Relaxed structures from a DFT study of the reaction MoO2Br2* → MoOBr2* + O* on Mo(110) precovered with 10.7 NH per nm²

They can include metastable forms and reference structures, such as a clean host or a free molecule. Learned potentials proposed many of the starting structures, and made any amorphous part.

A slab (H12Mo64N12), relaxed in rev-vdW-DF2 with the first 32 atoms held:
88
Lattice="10.9074 0 0 -3.6358 10.2836 0 0 0 25" pbc="T T F"
Mo 0 0 6
Mo 2.727 0 6
Mo 5.454 0 6
Mo 8.181 0 6
Mo -0.909 2.571 6
Mo 1.818 2.571 6
Mo 4.545 2.571 6
Mo 7.272 2.571 6
Mo -1.818 5.142 6
Mo 0.909 5.142 6
Mo 3.636 5.142 6
Mo 6.363 5.142 6
Mo -2.727 7.713 6
Mo 0 7.713 6
Mo 2.727 7.713 6
Mo 5.454 7.713 6
Mo 0.909 1.285 8.226
Mo 3.636 1.285 8.226
Mo 6.363 1.285 8.226
Mo 9.089 1.285 8.226
Mo 0 3.856 8.226
Mo 2.727 3.856 8.226
Mo 5.454 3.856 8.226
Mo 8.181 3.856 8.226
Mo -0.909 6.427 8.226
Mo 1.818 6.427 8.226
Mo 4.545 6.427 8.226
Mo 7.272 6.427 8.226
Mo -1.818 8.998 8.226
Mo 0.909 8.998 8.226
Mo 3.636 8.998 8.226
Mo 6.363 8.998 8.226
Mo 2.711 0.034 10.449
Mo 5.42 0.081 10.431
Mo 1.81 2.563 10.449
Mo 3.623 5.201 10.435
Mo 5.461 7.706 10.397
Mo 2.713 7.796 10.414
Mo 8.178 -0.001 10.476
Mo 10.005 2.525 10.483
Mo 4.521 2.627 10.461
Mo 7.248 2.582 10.457
Mo 6.355 5.134 10.46
Mo 0.869 5.158 10.514
Mo -0.028 7.748 10.479
Mo 8.188 7.663 10.466
Mo -3.61 10.215 10.459
Mo 9.096 5.111 10.553
Mo 2.619 4.203 12.649
Mo 1.696 6.811 12.592
Mo 3.628 9.002 12.593
Mo 0.982 0.886 12.742
Mo 9.113 1.175 12.653
Mo 3.526 1.664 12.713
Mo 7.092 6.384 12.709
Mo 4.416 6.558 12.661
Mo -1.704 8.542 12.734
Mo 6.302 8.926 12.713
Mo 0.834 9.408 12.677
Mo 6.33 1.365 12.776
Mo 0.088 3.493 12.758
Mo 8.114 3.724 12.788
Mo 5.34 3.968 12.777
Mo -0.897 5.955 12.952
N 1.046 5.185 13.688
N 0.14 7.706 13.691
N 1.809 2.563 13.789
N -0.912 10.245 13.765
N 10.362 0.19 14.022
N 7.864 2.034 14.009
N 4.991 2.323 14.033
N 6.809 4.754 13.998
N 3.989 5.03 13.98
N -2.394 7.051 14.027
N 2.391 9.929 13.96
N -1.325 4.275 14.104
H 1.031 5.179 14.718
H 0.117 7.72 14.723
H 1.853 2.568 14.819
H -0.884 10.238 14.796
H 10.272 0.164 15.044
H 7.897 2.034 15.036
H 6.793 4.811 15.024
H 3.942 5.075 15.005
H 8.417 6.99 15.049
H 2.424 9.912 14.986
H 5.024 2.375 15.059
H -1.44 4.242 15.126
